Relaxed surfaces of Ba2PtIn3 (Cm)

Miller indices refer to the conventional cell with roughly a = 12.1 Å, b = 4.9 Å, c = 8.2 Å, beta = 130.2°. A slab's termination, or an adsorbate's site, needn't be the most stable one. Unless it was free, the lattice is the bulk crystal's, which may come from another functional.

A (20-1) slab (4 Ba, 6 In and 2 Pt atoms), relaxed in RPBE with the first 7 atoms held:
12
Lattice="4.8898 0 0 -2.4449 6.5003 0 0 0 25.979" pbc="T T F"
Ba 2.445 2.932 6.813
In 0 5.536 7.388
In 0 0.655 8.101
Pt 0 3.32 9.239
In 2.445 4.624 9.92
Ba 2.445 0.958 10.677
Ba 0 3.828 12.802
In 2.445 6.462 13.551
In 2.445 1.603 14.347
Pt 2.445 4.235 15.329
In 0 5.572 16.052
Ba 0 2.061 16.789

A (20-1) slab with H added as an adsorbate (8 Ba, 1 H, 12 In and 4 Pt atoms), relaxed in RPBE with the first 14 atoms held:
25
Lattice="2.4449 6.5003 0 -9.7796 0 0 0 0 25.979" pbc="T T F"
Ba -7.335 2.932 6.813
Ba -2.445 2.932 6.813
In -4.89 5.536 7.388
In 0 5.536 7.388
In -4.89 0.655 8.101
In 0 0.655 8.101
Pt -4.89 3.32 9.239
Pt 0 3.32 9.239
In -7.335 4.624 9.92
In -2.445 4.624 9.92
Ba -7.335 0.958 10.677
Ba -2.445 0.958 10.677
Ba -4.89 3.828 12.802
Ba 0 3.828 12.802
In -2.453 6.472 13.557
In -7.326 6.35 13.68
In -7.336 1.662 14.314
In -2.434 1.584 14.393
Pt -2.467 4.203 15.314
Pt -7.334 4.266 15.639
In -4.784 5.643 16.032
In -0.118 5.54 16.077
Ba 0.062 2.009 16.85
Ba -4.932 2.152 16.84
H -7.357 3.566 17.16

A (20-1) slab with H added as an adsorbate (8 Ba, 1 H, 12 In and 4 Pt atoms), relaxed in RPBE with the first 14 atoms held:
25
Lattice="2.4449 6.5003 0 -9.7796 0 0 0 0 25.979" pbc="T T F"
Ba -7.335 2.932 6.813
Ba -2.445 2.932 6.813
In -4.89 5.536 7.388
In 0 5.536 7.388
In -4.89 0.655 8.101
In 0 0.655 8.101
Pt -4.89 3.32 9.239
Pt 0 3.32 9.239
In -7.335 4.624 9.92
In -2.445 4.624 9.92
Ba -7.335 0.958 10.677
Ba -2.445 0.958 10.677
Ba -4.89 3.828 12.802
Ba 0 3.828 12.802
In -7.288 6.497 13.515
In -2.494 6.439 13.597
In -2.461 1.521 14.198
In -7.328 1.67 14.48
Pt -2.478 4.104 15.292
Pt -7.294 4.35 15.303
In -0.059 5.37 16.072
In -4.826 5.519 16.083
Ba -0.205 1.681 16.874
Ba -4.684 1.948 16.854
H -2.501 0.408 17.501

A (20-1) slab with OH added as an adsorbate (8 Ba, 1 H, 12 In, 1 O and 4 Pt atoms), relaxed in RPBE with the first 14 atoms held:
26
Lattice="2.4449 6.5003 0 -9.7796 0 0 0 0 25.979" pbc="T T F"
Ba -7.335 2.932 6.813
Ba -2.445 2.932 6.813
In -4.89 5.536 7.388
In 0 5.536 7.388
In -4.89 0.655 8.101
In 0 0.655 8.101
Pt -4.89 3.32 9.239
Pt 0 3.32 9.239
In -7.335 4.624 9.92
In -2.445 4.624 9.92
Ba -7.335 0.958 10.677
Ba -2.445 0.958 10.677
Ba -4.89 3.828 12.802
Ba 0 3.828 12.802
In -9.716 0.069 13.521
In -4.95 0.027 13.586
In -2.448 1.562 14.298
In -7.331 1.734 14.592
Pt -2.468 4.201 15.203
Pt -7.301 4.399 15.253
In -0.028 5.468 15.938
In -4.85 5.584 16.021
Ba -0.352 1.989 17.106
Ba -4.526 2.104 17.105
O -2.44 1.862 18.588
H -2.456 1.35 19.411

A (20-1) slab with OH added as an adsorbate (8 Ba, 1 H, 12 In, 1 O and 4 Pt atoms), relaxed in RPBE with the first 14 atoms held:
26
Lattice="2.4449 6.5003 0 -9.7796 0 0 0 0 25.979" pbc="T T F"
Ba -4.89 2.071 6.709
Ba 0 2.071 6.709
In -4.89 5.582 7.435
In 0 5.582 7.435
Pt -7.335 4.23 8.155
Pt -2.445 4.23 8.155
In -7.335 1.608 9.17
In -2.445 1.608 9.17
In -7.335 6.457 9.92
In -2.445 6.457 9.92
Ba -4.89 3.828 10.677
Ba 0 3.828 10.677
Ba -7.335 0.958 12.802
Ba -2.445 0.958 12.802
In -7.354 4.472 13.544
In -2.449 4.547 13.683
Pt -4.899 3.247 14.161
Pt -0.012 3.147 14.309
In 0.054 0.455 15.278
In -4.961 0.755 15.462
In -0.087 5.519 15.862
In -4.826 5.306 16.104
Ba -7.671 2.851 17.01
Ba -2.114 2.727 17.058
O 0.018 2.532 18.473
H 0.046 1.93 19.234

A (20-1) slab (8 Ba, 12 In and 4 Pt atoms), relaxed in RPBE with the first 14 atoms held:
24
Lattice="2.4449 6.5003 0 -9.7796 0 0 0 0 25.979" pbc="T T F"
Ba -7.335 2.932 6.813
Ba -2.445 2.932 6.813
In -4.89 5.536 7.388
In 0 5.536 7.388
In -4.89 0.655 8.101
In 0 0.655 8.101
Pt -4.89 3.32 9.239
Pt 0 3.32 9.239
In -7.335 4.624 9.92
In -2.445 4.624 9.92
Ba -7.335 0.958 10.677
Ba -2.445 0.958 10.677
Ba -4.89 3.828 12.802
Ba 0 3.828 12.802
In -7.333 6.463 13.548
In -2.443 6.463 13.546
In -7.332 1.598 14.347
In -2.444 1.6 14.348
Pt -7.328 4.234 15.32
Pt -2.438 4.237 15.322
In -4.881 5.572 16.053
In 0.005 5.574 16.053
Ba -4.889 2.06 16.785
Ba 0.005 2.062 16.782

A (20-1) slab with C added as an adsorbate (8 Ba, 1 C, 12 In and 4 Pt atoms), relaxed in RPBE with the first 14 atoms held:
25
Lattice="2.4449 6.5003 0 -9.7796 0 0 0 0 25.979" pbc="T T F"
Ba -7.335 2.932 6.813
Ba -2.445 2.932 6.813
In -4.89 5.536 7.388
In 0 5.536 7.388
In -4.89 0.655 8.101
In 0 0.655 8.101
Pt -4.89 3.32 9.239
Pt 0 3.32 9.239
In -7.335 4.624 9.92
In -2.445 4.624 9.92
Ba -7.335 0.958 10.677
Ba -2.445 0.958 10.677
Ba -4.89 3.828 12.802
Ba 0 3.828 12.802
In -0.022 0.03 13.514
In -2.409 6.398 13.497
In -7.288 1.445 14.303
In -2.464 1.659 14.375
Pt -7.313 4.024 15.359
Pt -2.416 4.222 15.367
C -7.352 5.871 15.899
In -4.745 5.545 16.217
In -0.102 5.569 16.17
Ba -4.938 2.025 16.82
Ba 0.06 1.906 16.868

A (20-1) slab with C added as an adsorbate (8 Ba, 1 C, 12 In and 4 Pt atoms), relaxed in RPBE with the first 14 atoms held:
25
Lattice="2.4449 6.5003 0 -9.7796 0 0 0 0 25.979" pbc="T T F"
Ba -7.335 2.932 6.813
Ba -2.445 2.932 6.813
In -4.89 5.536 7.388
In 0 5.536 7.388
In -4.89 0.655 8.101
In 0 0.655 8.101
Pt -4.89 3.32 9.239
Pt 0 3.32 9.239
In -7.335 4.624 9.92
In -2.445 4.624 9.92
Ba -7.335 0.958 10.677
Ba -2.445 0.958 10.677
Ba -4.89 3.828 12.802
Ba 0 3.828 12.802
In -7.323 6.433 13.459
In -2.457 6.418 13.486
In -7.341 1.578 14.293
In -2.485 1.355 14.44
Pt -2.447 4.009 15.116
Pt -7.588 4.107 15.407
C -6.172 5.407 15.481
In -0.255 5.252 16.265
In -4.071 5.924 16.336
Ba -4.907 2.58 16.829
Ba 0.092 1.235 16.862

A (20-1) slab with C added as an adsorbate (8 Ba, 1 C, 12 In and 4 Pt atoms), relaxed in RPBE with the first 14 atoms held:
25
Lattice="2.4449 6.5003 0 -9.7796 0 0 0 0 25.979" pbc="T T F"
Ba -4.89 2.071 6.709
Ba 0 2.071 6.709
In -4.89 5.582 7.435
In 0 5.582 7.435
Pt -7.335 4.23 8.155
Pt -2.445 4.23 8.155
In -7.335 1.608 9.17
In -2.445 1.608 9.17
In -7.335 6.457 9.92
In -2.445 6.457 9.92
Ba -4.89 3.828 10.677
Ba 0 3.828 10.677
Ba -7.335 0.958 12.802
Ba -2.445 0.958 12.802
In -7.291 4.627 13.313
In -2.501 4.732 13.452
Pt -0.015 3.633 14.025
Pt -4.884 3.346 14.109
C -0.016 1.867 14.679
In -4.928 0.828 15.332
In -9.675 0.014 15.781
In -4.54 5.311 16.144
In -0.249 5.524 16.146
Ba -7.47 2.969 16.519
Ba -2.216 2.661 16.65
